Relaxed structures: Fd-3m Gd2Ti2O7(110) on Pnma SrY2O4(001)

1 cell of Gd2Ti2O7(110) on 2 of SrY2O4(001), with [1-10] along [010]; the film is strained by −1.0% and −5.0% in the plane and +2.6% along its normal. The learned potential PET-MAD placed the film on the substrate, for up to three pairs of terminations. DFT then relaxed up to 6 Å on each side of the interface, with the rest of the substrate held and the rest of the film rigid, and the same atoms of each slab alone.

The interface (24 Gd, 148 O, 16 Sr, 24 Ti and 32 Y atoms), relaxed in r2SCAN+rVV10:
244
Lattice="6.8076 0 0 0 10.0304 0 0 0 60.48" pbc="T T F"
O 0.852 9.714 7.04
O 4.256 9.714 7.04
O 2.553 2.806 7.626
O 5.957 2.806 7.626
Sr 0.849 7.52 7.794
Sr 4.253 7.52 7.794
Y 2.554 0.623 7.968
Y 5.958 0.623 7.968
Y 0.851 3.994 8.178
Y 4.255 3.994 8.178
O 2.548 5.667 8.274
O 5.952 5.667 8.274
O 2.552 8.536 9.297
O 5.956 8.536 9.297
O 0.85 1.187 9.661
O 4.254 1.187 9.661
O 0.85 4.256 10.324
O 4.254 4.256 10.324
Y 2.552 5.8 10.721
Y 5.956 5.8 10.721
Y 0.851 9.237 10.732
Y 4.255 9.237 10.732
Sr 2.552 2.4 11.114
Sr 5.956 2.4 11.114
O 0.849 7.079 11.524
O 4.253 7.079 11.524
O 2.553 9.882 11.966
O 5.957 9.882 11.966
O 2.553 4.866 12.764
O 5.957 4.866 12.764
O 0.851 2.122 13.249
O 4.255 2.122 13.249
Sr 2.553 7.5 13.554
Sr 5.957 7.5 13.554
Y 2.553 0.778 14.008
Y 5.957 0.778 14.008
Y 0.851 4.243 14.022
Y 4.255 4.243 14.022
O 0.851 9.28 14.415
O 4.255 9.28 14.415
O 0.851 6.284 15.104
O 4.255 6.284 15.104
O 2.553 3.746 15.569
O 5.957 3.746 15.569
O 2.553 0.751 16.259
O 5.957 0.751 16.259
Y 2.553 5.788 16.652
Y 5.957 5.788 16.652
Y 0.851 9.252 16.666
Y 4.255 9.252 16.666
Sr 0.851 2.53 17.12
Sr 4.255 2.53 17.12
O 2.553 7.908 17.425
O 5.957 7.908 17.425
O 0.851 5.164 17.91
O 4.255 5.164 17.91
O 0.851 0.149 18.708
O 4.255 0.149 18.708
O 2.553 2.893 19.193
O 5.957 2.893 19.193
Sr 0.851 7.545 19.498
Sr 4.255 7.545 19.498
Y 2.553 0.772 19.966
Y 5.957 0.772 19.966
Y 0.851 4.237 19.952
Y 4.255 4.237 19.952
O 2.553 5.766 20.359
O 5.957 5.766 20.359
O 2.553 8.762 21.049
O 5.957 8.762 21.049
O 0.851 1.269 21.514
O 4.255 1.269 21.514
O 0.851 4.264 22.203
O 4.255 4.264 22.203
Y 2.553 5.794 22.61
Y 5.957 5.794 22.61
Y 0.851 9.258 22.596
Y 4.255 9.258 22.596
Sr 2.553 2.485 23.064
Sr 5.957 2.485 23.064
O 0.851 7.137 23.369
O 4.255 7.137 23.369
O 2.553 9.882 23.854
O 5.957 9.882 23.854
O 2.551 4.806 24.591
O 5.958 4.806 24.591
O 0.851 2.075 25.103
O 4.255 2.072 25.104
Sr 2.551 7.516 25.412
Sr 5.958 7.516 25.412
Y 4.255 4.202 25.838
Y 2.551 0.819 25.923
Y 5.959 0.819 25.923
Y 0.851 4.206 25.854
O 0.851 9.315 26.309
O 4.255 9.315 26.324
O 0.85 6.251 26.841
O 4.254 6.237 26.85
O 2.557 3.659 27.352
O 5.951 3.659 27.351
O 2.544 0.744 28.307
O 5.966 0.744 28.306
Y 2.565 5.799 28.388
Y 5.943 5.799 28.387
Y 0.851 9.161 28.466
Y 4.255 9.159 28.484
O 2.552 7.91 28.87
O 5.957 7.91 28.871
Sr 4.255 2.558 29.002
Sr 0.852 2.612 29.072
O 0.85 5.007 29.444
O 4.254 4.973 29.566
O 2.734 3.199 31.071
O 5.772 3.2 31.073
Ti 4.251 4.514 31.419
Gd 0.847 5.013 31.582
O 2.92 5.846 31.911
O 5.583 5.847 31.911
O 0.848 7.157 32.684
O 0.848 0.587 33.111
O 4.252 0.864 33.068
O 4.252 7.964 33.086
Gd 2.569 2.199 33.169
Gd 5.935 2.199 33.17
O 0.849 3.626 33.277
O 4.252 3.847 33.268
Ti 2.621 7.085 33.314
Ti 5.882 7.085 33.313
O 2.712 5.876 34.691
O 5.793 5.876 34.691
O 2.267 8.428 34.696
O 6.236 8.428 34.697
Ti 0.849 9.768 34.755
Gd 4.251 9.676 34.87
Ti 4.252 4.577 35.118
Gd 0.849 4.437 35.273
O 2.225 0.913 35.365
O 6.278 0.913 35.366
O 2.892 3.358 35.449
O 5.613 3.358 35.448
O 4.252 5.451 36.834
O 4.252 8.519 36.825
O 4.252 1.273 36.879
Ti 2.553 2.03 36.912
Ti 5.951 2.029 36.912
O 0.848 2.892 36.924
O 0.848 5.845 36.929
Gd 2.515 7.236 36.875
Gd 5.992 7.241 36.866
O 0.85 8.873 36.916
O 2.244 0.858 38.38
O 6.259 0.855 38.378
O 2.856 3.336 38.378
O 5.648 3.335 38.377
Gd 0.848 4.602 38.719
Ti 4.252 4.603 38.717
Ti 0.849 9.62 38.722
Gd 4.252 9.619 38.721
O 2.854 5.87 39.062
O 5.648 5.871 39.062
O 2.244 8.352 39.064
O 6.261 8.351 39.064
O 0.848 0.406 40.557
O 4.252 0.782 40.558
Gd 2.551 2.098 40.559
Gd 5.954 2.096 40.557
O 0.848 3.41 40.559
O 4.253 3.789 40.558
O 0.849 6.274 40.558
Ti 2.55 7.109 40.556
Ti 5.955 7.111 40.557
O 4.252 7.945 40.556
O 2.855 5.871 42.053
O 5.648 5.873 42.054
O 2.244 8.35 42.051
O 6.26 8.351 42.053
Gd 0.848 4.604 42.396
Ti 4.253 4.605 42.396
Ti 0.848 9.618 42.392
Gd 4.251 9.617 42.394
O 2.244 0.856 42.737
O 6.258 0.855 42.736
O 2.858 3.336 42.739
O 5.648 3.337 42.739
O 4.252 1.259 44.233
Ti 2.551 2.096 44.232
Ti 5.954 2.094 44.231
O 0.849 2.93 44.231
O 4.252 5.421 44.232
O 0.848 5.797 44.233
Gd 2.55 7.111 44.232
Gd 5.955 7.113 44.233
O 4.252 8.426 44.234
O 0.85 8.804 44.232
O 2.244 0.858 45.729
O 6.259 0.855 45.728
O 2.856 3.336 45.727
O 5.648 3.335 45.726
Gd 0.848 4.602 46.069
Ti 4.252 4.603 46.067
Ti 0.849 9.62 46.071
Gd 4.252 9.619 46.071
O 2.854 5.87 46.411
O 5.648 5.871 46.412
O 2.244 8.352 46.414
O 6.261 8.351 46.414
O 4.25 0.849 47.848
O 0.847 0.481 47.935
Gd 2.598 2.242 47.916
Gd 5.906 2.238 47.911
O 0.847 3.486 47.946
O 4.252 3.831 47.878
O 0.85 6.309 47.883
Ti 2.559 7.034 47.882
Ti 5.953 7.035 47.883
O 4.253 7.943 47.863
O 2.222 8.389 49.331
O 6.282 8.389 49.334
O 2.874 5.914 49.397
O 5.628 5.912 49.394
Gd 4.253 9.481 49.496
Ti 0.85 9.616 49.577
Gd 0.849 4.604 49.931
Ti 4.254 4.71 50.025
O 2.376 0.847 50.093
O 6.125 0.847 50.093
O 2.833 3.404 50.107
O 5.67 3.405 50.106
Ti 2.47 2.006 51.521
Ti 6.033 2.006 51.521
O 4.25 8.692 51.488
O 0.85 8.833 51.455
O 4.252 5.651 51.625
O 0.846 5.954 51.583
Gd 2.554 7.191 51.553
Gd 5.949 7.194 51.557
O 0.848 2.93 51.694
O 4.252 2.044 52.083
O 2.19 0.847 52.969
O 6.315 0.848 52.966
Ti 0.85 9.378 53.175
Gd 4.251 9.841 53.255
O 2.392 8.385 53.565
O 6.113 8.388 53.562

The strained slab of Fd-3m Gd2Ti2O7(110) alone (24 Gd, 84 O and 24 Ti atoms), relaxed in r2SCAN+rVV10:
132
Lattice="6.8076 0 0 0 10.0304 0 0 0 35.84" pbc="T T F"
O 2.728 3.457 6.689
O 5.774 3.457 6.688
Gd 0.847 4.957 6.959
Ti 4.251 4.458 7.098
O 2.921 5.954 7.325
O 5.581 5.954 7.324
O 0.847 7.093 8.214
O 4.251 0.977 8.633
O 4.251 8.014 8.626
O 0.848 0.676 8.679
Gd 2.543 2.248 8.691
Gd 5.96 2.248 8.689
O 0.847 3.784 8.735
O 4.251 3.899 8.821
Ti 2.632 7.086 8.783
Ti 5.871 7.086 8.782
O 2.744 5.913 10.199
O 5.759 5.913 10.199
O 2.253 8.46 10.197
O 6.249 8.46 10.198
Ti 0.848 9.79 10.299
Gd 4.25 9.695 10.358
Ti 4.251 4.647 10.713
Gd 0.847 4.513 10.778
O 2.233 0.945 10.913
O 6.269 0.944 10.913
O 2.881 3.406 10.948
O 5.622 3.406 10.948
O 4.251 8.582 12.344
O 4.251 1.357 12.426
Ti 2.545 2.077 12.43
Ti 5.958 2.076 12.429
O 0.847 2.966 12.438
O 4.251 5.515 12.372
O 0.847 5.905 12.44
Gd 2.508 7.309 12.379
Gd 5.997 7.313 12.371
O 0.849 8.928 12.431
O 2.244 0.914 13.906
O 6.258 0.912 13.905
O 2.856 3.392 13.904
O 5.647 3.392 13.903
Gd 0.847 4.658 14.246
Ti 4.252 4.66 14.244
Ti 0.849 9.677 14.248
Gd 4.251 9.676 14.248
O 2.853 5.927 14.588
O 5.648 5.927 14.589
O 2.244 8.409 14.591
O 6.261 8.408 14.591
O 0.847 0.463 16.084
O 4.251 0.839 16.085
Gd 2.55 2.155 16.085
Gd 5.953 2.153 16.084
O 0.847 3.467 16.086
O 4.253 3.846 16.084
O 0.848 6.331 16.085
Ti 2.549 7.166 16.083
Ti 5.955 7.168 16.084
O 4.252 8.002 16.083
O 2.854 5.927 17.579
O 5.647 5.929 17.581
O 2.243 8.407 17.578
O 6.26 8.408 17.579
Gd 0.847 4.661 17.923
Ti 4.253 4.662 17.923
Ti 0.848 9.675 17.919
Gd 4.251 9.674 17.92
O 2.244 0.912 18.264
O 6.257 0.912 18.263
O 2.857 3.392 18.265
O 5.647 3.394 18.266
O 4.252 1.315 19.76
Ti 2.551 2.152 19.758
Ti 5.953 2.151 19.758
O 0.848 2.987 19.758
O 4.251 5.478 19.759
O 0.848 5.854 19.759
Gd 2.549 7.168 19.759
Gd 5.954 7.17 19.76
O 4.251 8.482 19.761
O 0.849 8.861 19.759
O 2.244 0.914 21.256
O 6.258 0.912 21.254
O 2.856 3.392 21.254
O 5.647 3.392 21.253
Gd 0.847 4.658 21.595
Ti 4.252 4.66 21.593
Ti 0.849 9.677 21.598
Gd 4.251 9.676 21.598
O 2.853 5.927 21.938
O 5.648 5.927 21.938
O 2.244 8.409 21.941
O 6.261 8.408 21.94
O 4.25 0.906 23.374
Gd 2.597 2.298 23.442
Gd 5.906 2.295 23.438
O 4.251 3.887 23.405
O 0.849 6.366 23.41
Ti 2.558 7.09 23.409
Ti 5.952 7.091 23.409
O 4.252 8 23.39
O 0.846 0.537 23.462
O 0.846 3.542 23.473
O 2.874 5.97 24.924
O 5.627 5.969 24.921
O 2.221 8.445 24.857
O 6.281 8.445 24.861
Gd 4.252 9.538 25.022
Ti 0.849 9.672 25.103
Gd 0.848 4.66 25.458
O 2.375 0.904 25.62
O 6.124 0.903 25.619
O 2.833 3.461 25.634
O 5.67 3.461 25.633
Ti 4.253 4.767 25.552
Ti 2.469 2.063 27.048
Ti 6.032 2.062 27.048
O 4.249 8.749 27.015
O 0.849 8.889 26.982
O 0.846 6.011 27.109
Gd 2.554 7.248 27.08
Gd 5.948 7.251 27.083
O 0.848 2.987 27.221
O 4.252 5.708 27.151
O 4.251 2.101 27.609
O 2.189 0.904 28.495
O 6.314 0.904 28.492
Ti 0.85 9.435 28.702
Gd 4.251 9.898 28.782
O 2.391 8.441 29.092
O 6.112 8.445 29.089
